Relaxed structures from a DFT study of an adlayer of atomic N on Si-terminated PtSi(011) (axes b < a < c)

They can include metastable forms and reference structures, such as a clean host or a free molecule. Learned potentials proposed many of the starting structures, and made any amorphous part.

A slab (N9Pt48Si48), relaxed in rev-vdW-DF2 with the first 48 atoms held:
105
Lattice="13.2958 0 0 -5.9615 11.8844 0 0 0 22.5" pbc="T T F"
Si 6.135 1.099 6
Si 12.101 1.52 6
Si 1.321 4.07 6
Si 7.286 4.491 6
Si -3.494 7.041 6
Si 2.472 7.462 6
Si 4.988 10.012 6
Si -2.342 10.433 6
Pt 3.877 0.831 6.859
Pt 8.06 2.352 6.859
Pt -0.938 3.802 6.859
Pt 3.245 5.323 6.859
Pt 7.544 6.773 6.859
Pt -1.569 8.294 6.859
Pt 2.729 9.744 6.859
Pt 6.912 11.265 6.859
Pt 10.164 0.376 7.21
Pt 1.167 1.826 7.21
Pt 5.35 3.347 7.21
Pt 9.648 4.797 7.21
Pt 0.535 6.318 7.21
Pt 4.834 7.768 7.21
Pt -4.279 9.289 7.21
Pt 0.019 10.739 7.21
Si 7.906 0.108 8.069
Si 10.422 2.658 8.069
Si 3.091 3.079 8.069
Si 5.607 5.629 8.069
Si -1.723 6.051 8.069
Si 0.793 8.601 8.069
Si 6.758 9.022 8.069
Si -4.021 11.572 8.069
Si 4.608 0.151 9.099
Si 7.124 2.701 9.099
Si -0.206 3.122 9.099
Si 2.31 5.672 9.099
Si 8.275 6.093 9.099
Si -2.505 8.643 9.099
Si 3.461 9.065 9.099
Si 5.977 11.615 9.099
Pt 0.567 0.984 9.958
Pt 4.866 2.433 9.958
Pt 9.049 3.955 9.958
Pt 0.051 5.405 9.958
Pt 4.234 6.926 9.958
Pt 8.533 8.376 9.958
Pt -0.58 9.897 9.958
Pt 3.719 11.347 9.958
Pt 6.937 0.498 10.229
Pt 11.175 1.952 10.197
Pt 2.112 3.389 10.245
Pt 6.4 4.957 10.19
Pt -2.675 6.382 10.202
Pt -3.264 10.905 10.215
Pt 1.521 7.931 10.29
Pt 5.801 9.306 10.278
Si 4.117 4.635 10.946
Si 8.951 1.656 11.074
Si -0.779 7.617 11.074
Si 1.725 10.247 11.055
Si 7.709 10.622 11.122
Si 2.876 1.256 11.152
Si -1.946 4.197 11.242
Si 6.72 7.205 11.248
Si 3.139 7.081 12.174
Si 5.501 1.584 12.251
Si 0.203 4.16 12.311
Si 4.399 10.335 12.311
Si 8.055 4.231 12.448
Si -1.552 10.134 12.407
Pt 10.545 0.727 12.848
Pt 5.686 3.914 12.759
Pt 2.787 4.843 12.828
Pt 9.955 5.477 12.838
Pt 0.789 6.807 12.844
Pt -3.941 9.932 12.78
Pt 1.486 2.312 12.884
Pt 5.082 8.134 12.913
Pt 0.427 11.319 12.851
Pt 2.387 9.235 13.023
Pt 7.824 1.983 13.095
Pt -1.782 7.92 13.184
Pt 6.623 10.801 13.226
Pt 3.593 0.507 13.383
Pt 7.102 6.28 13.44
Si 9.144 7.64 13.473
N -0.073 5.109 13.712
Si 12.41 1.747 13.955
Si 3.713 2.817 14.097
Pt 10.549 3.126 14.318
Si 4.544 5.221 14.444
Si -1.573 5.375 14.545
N 5.326 6.728 14.522
N 0.605 1.301 14.604
Si -4.297 11.82 14.748
Si 9.21 1 14.789
Si 7.907 9.46 14.773
N 8.124 7.764 14.856
Si -0.074 7.873 14.886
Si 1.436 10.494 14.877
N 3.959 3.919 15.384
N -1.32 6.843 15.441
N 0.801 9.107 15.585
N 2.386 11.711 15.564
N -4.812 10.616 15.82

A slab (N10Pt48Si48), relaxed in rev-vdW-DF2 with the first 48 atoms held:
106
Lattice="13.2958 0 0 -5.9615 11.8844 0 0 0 22.5" pbc="T T F"
Si 6.135 1.099 6
Si 12.101 1.52 6
Si 1.321 4.07 6
Si 7.286 4.491 6
Si -3.494 7.041 6
Si 2.472 7.462 6
Si 4.988 10.012 6
Si -2.342 10.433 6
Pt 3.877 0.831 6.859
Pt 8.06 2.352 6.859
Pt -0.938 3.802 6.859
Pt 3.245 5.323 6.859
Pt 7.544 6.773 6.859
Pt -1.569 8.294 6.859
Pt 2.729 9.744 6.859
Pt 6.912 11.265 6.859
Pt 10.164 0.376 7.21
Pt 1.167 1.826 7.21
Pt 5.35 3.347 7.21
Pt 9.648 4.797 7.21
Pt 0.535 6.318 7.21
Pt 4.834 7.768 7.21
Pt -4.279 9.289 7.21
Pt 0.019 10.739 7.21
Si 7.906 0.108 8.069
Si 10.422 2.658 8.069
Si 3.091 3.079 8.069
Si 5.607 5.629 8.069
Si -1.723 6.051 8.069
Si 0.793 8.601 8.069
Si 6.758 9.022 8.069
Si -4.021 11.572 8.069
Si 4.608 0.151 9.099
Si 7.124 2.701 9.099
Si -0.206 3.122 9.099
Si 2.31 5.672 9.099
Si 8.275 6.093 9.099
Si -2.505 8.643 9.099
Si 3.461 9.065 9.099
Si 5.977 11.615 9.099
Pt 0.567 0.984 9.958
Pt 4.866 2.433 9.958
Pt 9.049 3.955 9.958
Pt 0.051 5.405 9.958
Pt 4.234 6.926 9.958
Pt 8.533 8.376 9.958
Pt -0.58 9.897 9.958
Pt 3.719 11.347 9.958
Pt 11.216 1.956 10.191
Pt 1.585 7.925 10.248
Pt -3.281 10.877 10.237
Pt 6.961 0.416 10.316
Pt 6.324 4.922 10.264
Pt -2.706 6.347 10.289
Pt 5.765 9.399 10.259
Pt 2.136 3.499 10.365
Si -0.82 7.687 10.909
Si 2.861 1.288 11.027
Si 8.989 1.645 11.018
Si 6.522 7.241 11.001
Si 7.712 10.675 11.104
Si -1.841 4.201 11.232
Si 4.059 4.752 11.219
Si 1.854 10.182 11.241
Si 7.992 4.103 12.203
Si 5.484 1.469 12.286
Si 9.057 7.465 12.291
Si -1.619 10.145 12.272
Si 4.775 10.511 12.419
Si 0.991 4.241 12.469
Pt 0.453 6.643 12.52
Si 2.694 7.471 12.521
Pt 1.213 1.974 12.768
Pt 5 8.116 12.792
Pt -4.032 9.778 12.803
Pt 10.776 1.048 12.931
Pt 5.659 3.77 12.886
Pt 9.957 5.28 12.895
Pt 7.847 1.83 13.029
Pt 7.129 6.257 13.037
Pt -1.919 7.941 13.024
Pt 0.411 11.151 12.99
Pt 3.495 0.408 13.087
Pt 6.973 11.264 13.224
Pt 3.696 5.5 13.431
Pt 2.734 9.712 13.479
Pt -1.143 3.698 13.593
N 1.651 5.126 13.871
N 4.198 3.686 14.302
Si 9.03 0.075 14.42
Si -0.562 1.53 14.365
Si 3.079 2.384 14.487
Si 9.6 2.546 14.53
Si 0.049 8.133 14.47
N 0.798 9.67 14.452
N 10.264 4.118 14.582
Si 6.505 7.931 14.552
Si 0.153 5.49 14.774
Si -4.869 9.945 14.999
N 9.134 1.307 15.6
N 0.043 6.929 15.643
N 7.343 8.825 15.615
N -0.144 0.96 15.852
N -3.944 10.957 15.922
Si 1.513 0.645 15.978
N 2.582 1.924 15.983

A slab (N10Pt48Si48), relaxed in rev-vdW-DF2 with the first 48 atoms held:
106
Lattice="13.2958 0 0 -5.9615 11.8844 0 0 0 22.5" pbc="T T F"
Si 6.135 1.099 6
Si 12.101 1.52 6
Si 1.321 4.07 6
Si 7.286 4.491 6
Si -3.494 7.041 6
Si 2.472 7.462 6
Si 4.988 10.012 6
Si -2.342 10.433 6
Pt 3.877 0.831 6.859
Pt 8.06 2.352 6.859
Pt -0.938 3.802 6.859
Pt 3.245 5.323 6.859
Pt 7.544 6.773 6.859
Pt -1.569 8.294 6.859
Pt 2.729 9.744 6.859
Pt 6.912 11.265 6.859
Pt 10.164 0.376 7.21
Pt 1.167 1.826 7.21
Pt 5.35 3.347 7.21
Pt 9.648 4.797 7.21
Pt 0.535 6.318 7.21
Pt 4.834 7.768 7.21
Pt -4.279 9.289 7.21
Pt 0.019 10.739 7.21
Si 7.906 0.108 8.069
Si 10.422 2.658 8.069
Si 3.091 3.079 8.069
Si 5.607 5.629 8.069
Si -1.723 6.051 8.069
Si 0.793 8.601 8.069
Si 6.758 9.022 8.069
Si -4.021 11.572 8.069
Si 4.608 0.151 9.099
Si 7.124 2.701 9.099
Si -0.206 3.122 9.099
Si 2.31 5.672 9.099
Si 8.275 6.093 9.099
Si -2.505 8.643 9.099
Si 3.461 9.065 9.099
Si 5.977 11.615 9.099
Pt 0.567 0.984 9.958
Pt 4.866 2.433 9.958
Pt 9.049 3.955 9.958
Pt 0.051 5.405 9.958
Pt 4.234 6.926 9.958
Pt 8.533 8.376 9.958
Pt -0.58 9.897 9.958
Pt 3.719 11.347 9.958
Pt 1.571 7.898 10.141
Pt 11.197 2 10.238
Pt -2.7 6.359 10.246
Pt 5.813 9.344 10.236
Pt 6.899 0.411 10.255
Pt 6.327 4.931 10.312
Pt -3.298 10.839 10.267
Pt 2.191 3.557 10.487
Si 8.883 1.676 10.905
Si 2.857 1.281 11.006
Si -0.739 7.603 10.951
Si 6.69 7.228 11.089
Si 1.713 10.162 11.102
Si 7.742 10.604 11.139
Si -1.872 4.32 11.33
Si 4.14 4.743 11.367
Si 5.453 1.508 12.23
Si 8.118 4.069 12.274
Si -1.613 9.958 12.263
Si 4.372 10.148 12.308
Si 12.339 1.725 12.402
Si 3.256 7.265 12.406
Pt 10.302 0.602 12.59
Si 1.218 4.327 12.627
Pt 0.834 6.82 12.553
Pt 7.756 1.816 12.949
Pt 1.341 1.911 12.901
Pt 6.164 8.8 12.911
Pt -3.95 9.761 12.852
Pt 3.587 0.333 13.042
Pt 5.704 3.735 12.966
Pt -1.92 7.72 12.99
Pt 7.368 6.214 13.122
Pt 0.309 11.229 13.083
Pt 2.332 9.321 13.23
Pt 7.062 11.411 13.189
Pt 9.999 5.106 13.294
Pt -0.903 3.846 13.533
Pt 3.972 5.533 13.848
Si 9.201 7.4 13.944
N 1.86 5.249 14.016
Si 2.575 11.673 14.161
Si 9.719 2.018 14.484
Si 3.254 2.205 14.53
N 4.343 3.515 14.527
Si -0.087 8.112 14.5
N 0.652 9.66 14.521
N 10.481 3.53 14.599
Si 5.633 7.057 14.586
Si 0.311 5.544 14.844
N -4.411 8.826 14.825
Si 1.334 0.411 15.003
Si 7.408 9.627 15.134
N 6.021 8.611 15.186
N 8.997 0.816 15.457
N 0.059 6.956 15.699
N 7.555 11.228 15.668
N 2.529 1.301 15.777

A slab (N10Pt48Si48), relaxed in rev-vdW-DF2 with the first 48 atoms held:
106
Lattice="13.2958 0 0 -5.9615 11.8844 0 0 0 22.5" pbc="T T F"
Si 6.135 1.099 6
Si 12.101 1.52 6
Si 1.321 4.07 6
Si 7.286 4.491 6
Si -3.494 7.041 6
Si 2.472 7.462 6
Si 4.988 10.012 6
Si -2.342 10.433 6
Pt 3.877 0.831 6.859
Pt 8.06 2.352 6.859
Pt -0.938 3.802 6.859
Pt 3.245 5.323 6.859
Pt 7.544 6.773 6.859
Pt -1.569 8.294 6.859
Pt 2.729 9.744 6.859
Pt 6.912 11.265 6.859
Pt 10.164 0.376 7.21
Pt 1.167 1.826 7.21
Pt 5.35 3.347 7.21
Pt 9.648 4.797 7.21
Pt 0.535 6.318 7.21
Pt 4.834 7.768 7.21
Pt -4.279 9.289 7.21
Pt 0.019 10.739 7.21
Si 7.906 0.108 8.069
Si 10.422 2.658 8.069
Si 3.091 3.079 8.069
Si 5.607 5.629 8.069
Si -1.723 6.051 8.069
Si 0.793 8.601 8.069
Si 6.758 9.022 8.069
Si -4.021 11.572 8.069
Si 4.608 0.151 9.099
Si 7.124 2.701 9.099
Si -0.206 3.122 9.099
Si 2.31 5.672 9.099
Si 8.275 6.093 9.099
Si -2.505 8.643 9.099
Si 3.461 9.065 9.099
Si 5.977 11.615 9.099
Pt 0.567 0.984 9.958
Pt 4.866 2.433 9.958
Pt 9.049 3.955 9.958
Pt 0.051 5.405 9.958
Pt 4.234 6.926 9.958
Pt 8.533 8.376 9.958
Pt -0.58 9.897 9.958
Pt 3.719 11.347 9.958
Pt 1.588 7.936 10.145
Pt 11.209 2.014 10.248
Pt -2.705 6.362 10.242
Pt 5.809 9.354 10.229
Pt 6.922 0.408 10.287
Pt 2.205 3.583 10.339
Pt 6.301 4.922 10.313
Pt -3.313 10.818 10.303
Si 2.888 1.291 10.911
Si 8.9 1.679 10.938
Si -0.741 7.611 10.96
Si 6.694 7.233 11.091
Si 1.717 10.158 11.159
Si 7.776 10.528 11.204
Si -1.931 4.305 11.275
Si 4.135 4.696 11.389
Si 5.442 1.455 12.247
Si -0.64 1.327 12.254
Si 8.041 3.973 12.268
Si -1.62 9.935 12.278
Si 4.341 10.361 12.291
Si 0.92 4.426 12.366
Pt 0.893 6.915 12.543
Si 3.383 7.239 12.489
Pt 10.392 0.799 12.675
Pt 1.467 2.147 12.663
Pt 3.553 0.272 12.906
Pt -2.036 7.726 12.945
Pt 5.573 8.465 12.868
Pt 7.745 1.736 12.993
Pt 5.613 3.614 13.113
Pt 7.258 6.061 13.05
Pt 0.302 11.145 13.105
Pt 9.941 5.06 13.231
Pt -3.951 9.868 13.193
Pt 6.807 11.07 13.242
Pt 2.372 9.343 13.297
Pt -1.091 3.579 13.436
Pt 3.718 5.277 13.839
N 1.589 5.16 13.874
Si 9.1 7.223 13.862
Si 2.62 11.654 14.232
Si 2.997 1.968 14.502
Si -0.183 8.01 14.457
N 0.585 9.546 14.536
Si 9.633 2.052 14.597
N 4.099 3.285 14.587
Si 5.508 6.644 14.558
N 10.392 3.57 14.682
Si 0.058 5.37 14.703
N 8.622 8.548 14.792
Si -4.707 11.544 14.915
N 5.73 8.185 15.249
Si 7.083 9.21 15.161
N 2.266 0.841 15.54
N 9.044 0.771 15.548
N -0.246 6.755 15.581
N 7.252 10.814 15.694

A slab (N12Pt48Si48), relaxed in rev-vdW-DF2 with the first 48 atoms held:
108
Lattice="13.2958 0 0 -5.9615 11.8844 0 0 0 22.5" pbc="T T F"
Si 6.135 1.099 6
Si 12.101 1.52 6
Si 1.321 4.07 6
Si 7.286 4.491 6
Si -3.494 7.041 6
Si 2.472 7.462 6
Si 4.988 10.012 6
Si -2.342 10.433 6
Pt 3.877 0.831 6.859
Pt 8.06 2.352 6.859
Pt -0.938 3.802 6.859
Pt 3.245 5.323 6.859
Pt 7.544 6.773 6.859
Pt -1.569 8.294 6.859
Pt 2.729 9.744 6.859
Pt 6.912 11.265 6.859
Pt 10.164 0.376 7.21
Pt 1.167 1.826 7.21
Pt 5.35 3.347 7.21
Pt 9.648 4.797 7.21
Pt 0.535 6.318 7.21
Pt 4.834 7.768 7.21
Pt -4.279 9.289 7.21
Pt 0.019 10.739 7.21
Si 7.906 0.108 8.069
Si 10.422 2.658 8.069
Si 3.091 3.079 8.069
Si 5.607 5.629 8.069
Si -1.723 6.051 8.069
Si 0.793 8.601 8.069
Si 6.758 9.022 8.069
Si -4.021 11.572 8.069
Si 4.608 0.151 9.099
Si 7.124 2.701 9.099
Si -0.206 3.122 9.099
Si 2.31 5.672 9.099
Si 8.275 6.093 9.099
Si -2.505 8.643 9.099
Si 3.461 9.065 9.099
Si 5.977 11.615 9.099
Pt 0.567 0.984 9.958
Pt 4.866 2.433 9.958
Pt 9.049 3.955 9.958
Pt 0.051 5.405 9.958
Pt 4.234 6.926 9.958
Pt 8.533 8.376 9.958
Pt -0.58 9.897 9.958
Pt 3.719 11.347 9.958
Pt -2.678 6.447 10.142
Pt 6.949 0.427 10.225
Pt 11.188 1.942 10.185
Pt 5.837 9.384 10.203
Pt -3.281 10.873 10.205
Pt 2.156 3.377 10.312
Pt 6.363 4.977 10.34
Pt 1.52 7.88 10.411
Si 8.932 1.647 11.029
Si -1.985 4.259 11.097
Si 4.079 4.658 11.076
Si 6.701 7.265 11.127
Si 7.724 10.704 11.062
Si 2.974 1.283 11.198
Si -0.812 7.611 11.165
Si 1.715 10.186 11.231
Si 0.633 4.404 12.152
Si -1.64 10.092 12.248
Si 4.287 10.43 12.21
Si 7.915 4.029 12.255
Si 2.837 6.748 12.279
Pt 9.69 5.528 12.549
Pt 5.563 3.56 12.64
Pt 5.171 8.238 12.619
Pt -0.934 2.898 12.743
Pt -4.039 9.602 12.701
Pt 10.53 0.803 12.899
Pt 7.731 1.796 13.008
Pt 2.758 4.486 13.024
Pt 0.496 6.618 12.985
Pt 6.985 6.079 13.131
Pt 6.63 10.557 13.065
Pt 0.389 11.183 13.231
Pt 3.115 0.232 13.265
Pt -1.947 7.769 13.372
Si 5.153 1.305 13.517
Pt 2.461 9.405 13.457
N 3.585 7.455 13.69
Si 8.979 7.525 13.717
Si 12.765 0.893 13.869
Si -2.039 4.566 14.081
Si 2.645 11.726 14.22
N -1.08 6.028 14.285
Pt 1.654 2.289 14.391
N 1.089 8.229 14.513
Si -0.303 9.188 14.462
N -3.672 10.637 14.503
N 5.156 2.635 14.606
Si 9.712 2.159 14.736
N 7.703 7.246 14.786
Si 3.631 3.333 14.988
Si 4.237 6.591 15.049
N 3.628 5.035 15.088
Si -5.248 10.939 15.104
N 10.395 3.611 15.169
N 0.416 0.759 15.288
Si 6.489 8.275 15.438
N 8.973 0.856 15.545
N 6.921 9.86 15.702
N 5.183 7.468 16.049

A slab (N12Pt48Si48), relaxed in rev-vdW-DF2 with the first 48 atoms held:
108
Lattice="13.2958 0 0 -5.9615 11.8844 0 0 0 22.5" pbc="T T F"
Si 6.135 1.099 6
Si 12.101 1.52 6
Si 1.321 4.07 6
Si 7.286 4.491 6
Si -3.494 7.041 6
Si 2.472 7.462 6
Si 4.988 10.012 6
Si -2.342 10.433 6
Pt 3.877 0.831 6.859
Pt 8.06 2.352 6.859
Pt -0.938 3.802 6.859
Pt 3.245 5.323 6.859
Pt 7.544 6.773 6.859
Pt -1.569 8.294 6.859
Pt 2.729 9.744 6.859
Pt 6.912 11.265 6.859
Pt 10.164 0.376 7.21
Pt 1.167 1.826 7.21
Pt 5.35 3.347 7.21
Pt 9.648 4.797 7.21
Pt 0.535 6.318 7.21
Pt 4.834 7.768 7.21
Pt -4.279 9.289 7.21
Pt 0.019 10.739 7.21
Si 7.906 0.108 8.069
Si 10.422 2.658 8.069
Si 3.091 3.079 8.069
Si 5.607 5.629 8.069
Si -1.723 6.051 8.069
Si 0.793 8.601 8.069
Si 6.758 9.022 8.069
Si -4.021 11.572 8.069
Si 4.608 0.151 9.099
Si 7.124 2.701 9.099
Si -0.206 3.122 9.099
Si 2.31 5.672 9.099
Si 8.275 6.093 9.099
Si -2.505 8.643 9.099
Si 3.461 9.065 9.099
Si 5.977 11.615 9.099
Pt 0.567 0.984 9.958
Pt 4.866 2.433 9.958
Pt 9.049 3.955 9.958
Pt 0.051 5.405 9.958
Pt 4.234 6.926 9.958
Pt 8.533 8.376 9.958
Pt -0.58 9.897 9.958
Pt 3.719 11.347 9.958
Pt -2.686 6.418 10.136
Pt 11.127 1.941 10.171
Pt 2.092 3.369 10.179
Pt 6.383 4.985 10.223
Pt 5.805 9.314 10.226
Pt -3.252 10.924 10.228
Pt 6.956 0.384 10.313
Pt 1.541 7.906 10.358
Si 4.069 4.626 10.879
Si -0.742 7.57 10.989
Si 7.732 10.66 11.079
Si 8.925 1.689 11.178
Si -1.869 4.29 11.167
Si 6.646 7.231 11.218
Si 1.788 10.152 11.315
Si 2.65 1.322 11.372
Si 5.466 1.422 12.173
Si 2.925 6.883 12.168
Si -1.528 10.003 12.207
Si 7.881 4.142 12.251
Si 4.332 10.851 12.388
Pt -0.852 2.678 12.58
Pt 9.748 5.429 12.578
Pt 5.509 3.818 12.694
Pt -3.932 9.755 12.694
Pt 0.618 6.524 12.765
Pt 2.813 4.586 12.855
Pt -1.88 7.751 13.006
Pt 6.513 10.166 12.999
Pt 7.615 2.024 13.127
Pt 0.343 11.11 13.132
Pt 3.683 0.295 13.284
Pt 10.227 1.268 13.414
Pt 6.941 6.199 13.354
Si 0.593 4.126 13.546
Si 9.058 7.574 13.502
Pt 1.651 2.028 13.642
N 3.165 7.775 13.581
Pt 2.628 9.742 13.586
Si 12.481 0.517 13.711
Si 10.609 3.651 14.018
Si 3.885 2.601 14.216
Pt 4.947 8.345 14.271
N -3.22 10.74 14.477
Si 8.583 0.07 14.619
Si 4.559 4.996 14.59
N 0.235 5.388 14.58
Si -0.233 8.257 14.573
N 0.729 9.636 14.625
N 7.013 0.72 14.71
N 0.497 0.654 14.79
N 5.409 6.431 14.824
N 8.015 7.422 14.814
Si -4.764 10.999 15.135
Si -1.276 5.821 15.239
Si 7.027 8.8 15.209
N 10.959 4.554 15.373
N 4.169 3.648 15.533
N -1.228 7.448 15.674
N 7.763 9.951 16.148

A slab (N13Pt48Si48), relaxed in rev-vdW-DF2 with the first 48 atoms held:
109
Lattice="13.2958 0 0 -5.9615 11.8844 0 0 0 22.5" pbc="T T F"
Si 6.135 1.099 6
Si 12.101 1.52 6
Si 1.321 4.07 6
Si 7.286 4.491 6
Si -3.494 7.041 6
Si 2.472 7.462 6
Si 4.988 10.012 6
Si -2.342 10.433 6
Pt 3.877 0.831 6.859
Pt 8.06 2.352 6.859
Pt -0.938 3.802 6.859
Pt 3.245 5.323 6.859
Pt 7.544 6.773 6.859
Pt -1.569 8.294 6.859
Pt 2.729 9.744 6.859
Pt 6.912 11.265 6.859
Pt 10.164 0.376 7.21
Pt 1.167 1.826 7.21
Pt 5.35 3.347 7.21
Pt 9.648 4.797 7.21
Pt 0.535 6.318 7.21
Pt 4.834 7.768 7.21
Pt -4.279 9.289 7.21
Pt 0.019 10.739 7.21
Si 7.906 0.108 8.069
Si 10.422 2.658 8.069
Si 3.091 3.079 8.069
Si 5.607 5.629 8.069
Si -1.723 6.051 8.069
Si 0.793 8.601 8.069
Si 6.758 9.022 8.069
Si -4.021 11.572 8.069
Si 4.608 0.151 9.099
Si 7.124 2.701 9.099
Si -0.206 3.122 9.099
Si 2.31 5.672 9.099
Si 8.275 6.093 9.099
Si -2.505 8.643 9.099
Si 3.461 9.065 9.099
Si 5.977 11.615 9.099
Pt 0.567 0.984 9.958
Pt 4.866 2.433 9.958
Pt 9.049 3.955 9.958
Pt 0.051 5.405 9.958
Pt 4.234 6.926 9.958
Pt 8.533 8.376 9.958
Pt -0.58 9.897 9.958
Pt 3.719 11.347 9.958
Pt 6.922 0.476 10.123
Pt 11.122 1.933 10.179
Pt 2.12 3.393 10.236
Pt 6.379 4.924 10.19
Pt -2.666 6.412 10.212
Pt 5.828 9.337 10.236
Pt -3.279 10.893 10.219
Pt 1.519 7.889 10.264
Si 4.096 4.639 10.943
Si 1.807 10.182 10.962
Si 8.876 1.641 11.119
Si -1.89 4.273 11.072
Si 6.695 7.22 11.095
Si 7.706 10.696 11.101
Si 2.722 1.277 11.225
Si -0.734 7.565 11.191
Si 8.02 4.019 12.228
Si 5.284 1.346 12.311
Si 3.333 7.038 12.348
Si -1.69 9.911 12.265
Pt -4.065 9.491 12.622
Si 4.287 10.978 12.571
Pt 0.316 11.132 12.576
Pt 5.615 3.777 12.667
Si 0.38 4.321 12.745
Pt 11.877 2.766 12.809
Pt 2.828 4.803 12.86
Pt 9.893 5.269 12.866
Pt 0.931 7.025 12.977
Pt 2.594 9.401 13.009
Pt 3.349 0.027 13.123
Pt 7.701 1.812 13.135
Pt 1.503 2.265 13.088
Pt 7.006 6.05 13.075
Pt 6.501 10.322 13.059
Pt -1.851 7.795 13.305
N 4.085 8.039 13.517
Si 8.925 7.373 13.715
Si 12.433 0.629 13.837
N 4.927 2.198 13.76
N 0.124 5.403 14.037
Pt 10.144 1.093 14.089
Pt 5.913 8.07 14.339
N 0.546 1.147 14.631
Si 10.48 3.599 14.557
Si 4.524 4.931 14.571
Si 1.513 10.852 14.573
N 8.27 0.493 14.714
Si 3.535 2.408 14.78
N 5.741 6.069 14.798
Si 8.049 9.627 14.841
Si 0.071 8.359 14.888
Si -1.162 5.78 15.116
N 7.949 7.932 15.067
Si 1.738 0.207 15.414
N 3.253 0.89 15.474
N 3.624 3.916 15.543
N 0.806 9.695 15.564
N -2.028 4.493 15.709
N -1.063 7.372 15.674
N -4.674 10.632 16.012

A slab (N13Pt48Si48), relaxed in rev-vdW-DF2 with the first 48 atoms held:
109
Lattice="13.2958 0 0 -5.9615 11.8844 0 0 0 22.5" pbc="T T F"
Si 6.135 1.099 6
Si 12.101 1.52 6
Si 1.321 4.07 6
Si 7.286 4.491 6
Si -3.494 7.041 6
Si 2.472 7.462 6
Si 4.988 10.012 6
Si -2.342 10.433 6
Pt 3.877 0.831 6.859
Pt 8.06 2.352 6.859
Pt -0.938 3.802 6.859
Pt 3.245 5.323 6.859
Pt 7.544 6.773 6.859
Pt -1.569 8.294 6.859
Pt 2.729 9.744 6.859
Pt 6.912 11.265 6.859
Pt 10.164 0.376 7.21
Pt 1.167 1.826 7.21
Pt 5.35 3.347 7.21
Pt 9.648 4.797 7.21
Pt 0.535 6.318 7.21
Pt 4.834 7.768 7.21
Pt -4.279 9.289 7.21
Pt 0.019 10.739 7.21
Si 7.906 0.108 8.069
Si 10.422 2.658 8.069
Si 3.091 3.079 8.069
Si 5.607 5.629 8.069
Si -1.723 6.051 8.069
Si 0.793 8.601 8.069
Si 6.758 9.022 8.069
Si -4.021 11.572 8.069
Si 4.608 0.151 9.099
Si 7.124 2.701 9.099
Si -0.206 3.122 9.099
Si 2.31 5.672 9.099
Si 8.275 6.093 9.099
Si -2.505 8.643 9.099
Si 3.461 9.065 9.099
Si 5.977 11.615 9.099
Pt 0.567 0.984 9.958
Pt 4.866 2.433 9.958
Pt 9.049 3.955 9.958
Pt 0.051 5.405 9.958
Pt 4.234 6.926 9.958
Pt 8.533 8.376 9.958
Pt -0.58 9.897 9.958
Pt 3.719 11.347 9.958
Pt 6.918 0.483 10.127
Pt 11.137 1.948 10.213
Pt 2.103 3.385 10.151
Pt -2.654 6.379 10.205
Pt 1.52 7.862 10.221
Pt -3.283 10.889 10.217
Pt 6.372 4.965 10.321
Pt 5.797 9.335 10.27
Si 4.045 4.684 11.004
Si 1.725 10.185 10.967
Si 8.879 1.624 11.082
Si -1.73 4.23 11.132
Si 6.688 7.247 11.138
Si -0.722 7.553 11.129
Si 7.683 10.713 11.097
Si 2.898 1.327 11.158
Si 7.98 3.907 12.231
Si -1.717 9.997 12.236
Si 4.359 10.32 12.194
Pt 5.62 3.472 12.577
Pt -4.12 9.493 12.611
Pt 0.184 11.349 12.61
Pt 5.008 7.966 12.679
Pt 9.939 5.107 12.774
Pt 2.829 3.929 12.896
Pt 2.464 9.168 12.882
Pt -1.35 2.784 12.974
Pt 0.789 6.96 13.019
Pt 7.119 6.001 13.066
Si 2.981 6.265 13.063
Pt 6.513 10.49 13.102
Pt 3.1 0.163 13.174
Pt 7.827 1.703 13.152
Pt -1.815 7.837 13.222
Si 5.048 1.331 13.465
Si 9.142 7.316 13.546
Si 0.583 3.873 13.655
Si 12.368 0.741 14.156
N 4.114 6.847 14.173
N 0.226 5.369 14.384
N -3.661 10.553 14.368
Si 1.626 10.788 14.407
Pt 10.14 1.367 14.473
N 5.2 2.587 14.604
N 8.416 0.365 14.682
Pt 1.797 2.127 14.677
Si 10.545 3.705 14.657
N 7.947 7.129 14.72
Si 0.018 8.376 14.828
Si 3.784 3.486 15.076
Si -5.193 10.819 15.071
N 0.432 0.643 15.228
Si -1.124 5.831 15.323
N 0.891 9.663 15.418
Si 4.702 6.225 15.671
N -1.136 7.479 15.68
Si 6.912 8.078 15.708
N -2.145 4.651 15.869
N 7.246 9.682 15.917
N 4.034 4.78 16.063
N 5.72 7.236 16.444
